Relaxed surfaces of MgZnSiTe4 (I-4)

Miller indices refer to the conventional cell with roughly a = 6.2 Å, c = 11.5 Å. A slab's termination, or an adsorbate's site, needn't be the most stable one. Unless it was free, the lattice is the bulk crystal's, which may come from another functional.

A (001) slab (6 Mg, 6 Si, 24 Te and 6 Zn atoms), relaxed in r2SCAN with the first 24 atoms held:
42
Lattice="6.0967 0 0 0 12.1934 0 0 0 32.0359" pbc="T T F"
Te 4.616 1.31 11.698
Te 1.481 4.786 11.698
Te 4.616 7.407 11.698
Te 1.481 10.883 11.698
Zn 0 3.048 13.065
Zn 0 9.145 13.065
Te 1.738 1.568 14.432
Te 4.359 4.529 14.432
Te 1.738 7.664 14.432
Te 4.359 10.626 14.432
Mg 0 0 16.018
Si 3.048 3.048 16.018
Mg 0 6.097 16.018
Si 3.048 9.145 16.018
Te 4.529 1.738 17.604
Te 1.568 4.359 17.604
Te 4.529 7.835 17.604
Te 1.568 10.455 17.604
Zn 3.048 0 18.971
Zn 3.048 6.097 18.971
Te 1.31 1.481 20.338
Te 4.786 4.616 20.338
Te 1.31 7.577 20.338
Te 4.786 10.713 20.338
Zn 3.052 0.001 8.531
Te 1.2 1.634 8.548
Te 4.782 4.679 8.451
Te 1.32 7.518 8.45
Te 4.904 10.562 8.549
Si 0.002 6.099 10.02
Mg 3.165 3.265 10.123
Mg 2.936 8.933 10.122
Si 0.003 0.003 10.161
Si 6.005 0.118 21.933
Si 0.094 5.977 21.933
Mg 3.049 9.144 21.856
Mg 3.049 3.047 22.005
Te 4.502 7.275 23.501
Te 1.596 11.013 23.502
Te 4.673 1.36 23.57
Te 1.425 4.733 23.571
Zn 0 9.144 23.573

A (001) slab (6 Mg, 6 Si, 24 Te and 6 Zn atoms), relaxed in r2SCAN with the first 20 atoms held:
42
Lattice="6.0967 0 0 0 12.1934 0 0 0 30.669" pbc="T T F"
Te 4.616 1.31 11.698
Te 1.481 4.786 11.698
Te 4.616 7.407 11.698
Te 1.481 10.883 11.698
Zn 0 3.048 13.065
Zn 0 9.145 13.065
Te 1.738 1.568 14.432
Te 4.359 4.529 14.432
Te 1.738 7.664 14.432
Te 4.359 10.626 14.432
Mg 0 0 16.018
Si 3.048 3.048 16.018
Mg 0 6.097 16.018
Si 3.048 9.145 16.018
Te 4.529 1.738 17.604
Te 1.568 4.359 17.604
Te 4.529 7.835 17.604
Te 1.568 10.455 17.604
Zn 3.048 0 18.971
Zn 3.048 6.097 18.971
Te 2.208 8.923 7.386
Zn 2.582 11.429 8.117
Te 1.449 1.52 8.503
Te 4.257 5.148 8.485
Te 5.037 10.799 8.524
Zn 2.011 6.774 8.809
Si 0.034 6.127 10.038
Si 0.084 0.123 10.143
Mg 3.155 3.154 10.116
Mg 3.276 9.289 10.064
Te 1.35 1.543 20.221
Te 4.744 4.554 20.224
Te 1.316 7.459 20.525
Te 4.782 10.829 20.522
Mg 3.046 3.048 21.85
Si 0.233 0.081 21.948
Si 5.863 6.015 21.95
Mg 3.05 9.145 22.145
Te 5.19 1.952 23.492
Te 0.902 4.141 23.495
Te 4.533 7.233 23.617
Te 1.569 11.061 23.614

A (101) slab (3 Mg, 3 Si, 12 Te and 3 Zn atoms), relaxed in r2SCAN with the first 9 atoms held:
21
Lattice="6.0967 0 0 -3.0483 6.6457 0 0 0 29.9067" pbc="T T F"
Mg 3.048 3.849 11.912
Te 1.31 1.721 12.577
Zn 0 6.473 13.266
Te -1.481 4.461 14.183
Si 0 2.451 14.621
Te 4.786 0.363 15.209
Te 1.481 3.259 16.512
Mg 3.048 1.053 17.329
Te -1.738 5.57 17.995
Te 1.406 4.717 7.277
Zn 2.655 2.813 8.466
Te 1.452 0.549 8.676
Si -0.034 5.331 9.201
Te -1.273 3.17 9.867
Te 1.477 6.053 11.16
Zn 0.065 3.642 18.627
Te 4.528 1.649 19.625
Si 2.961 6.221 20.125
Mg -0.183 6.194 20.543
Te 1.612 4.132 20.727
Te 0.969 0.215 22.268

A (103) slab (4 Mg, 4 Si, 16 Te and 4 Zn atoms), relaxed in r2SCAN with the first 11 atoms held:
28
Lattice="6.0967 0 0 -3.0483 10.886 0 0 0 26.8137" pbc="T T F"
Si 0 3.203 10.996
Te 4.616 5.165 11.617
Zn 0 7.366 11.823
Te -1.738 9.351 12.168
Mg 3.048 0.643 12.65
Te 1.481 2.963 13.039
Te 1.738 6.864 13.775
Si 3.048 8.968 14.303
Te 4.616 0.043 14.925
Zn 0 2.244 15.13
Te 4.359 4.23 15.475
Te -1.467 6.353 7.088
Te -1.391 10.4 7.666
Si -0.438 8.235 8.168
Te 1.3 3.564 8.801
Zn 2.77 1.424 9.033
Mg 3.047 5.737 9.351
Te 1.479 8.159 9.72
Te 4.857 1.027 10.458
Mg -0.003 6.352 16.031
Te -1.503 8.746 16.3
Te 1.745 1.726 17.046
Si 3.067 3.842 17.677
Zn 2.663 8.2 17.997
Te 1.581 5.823 18.249
Mg 5.574 1.233 18.729
Te 1.307 9.806 19.291
Te 4.374 3.494 19.708
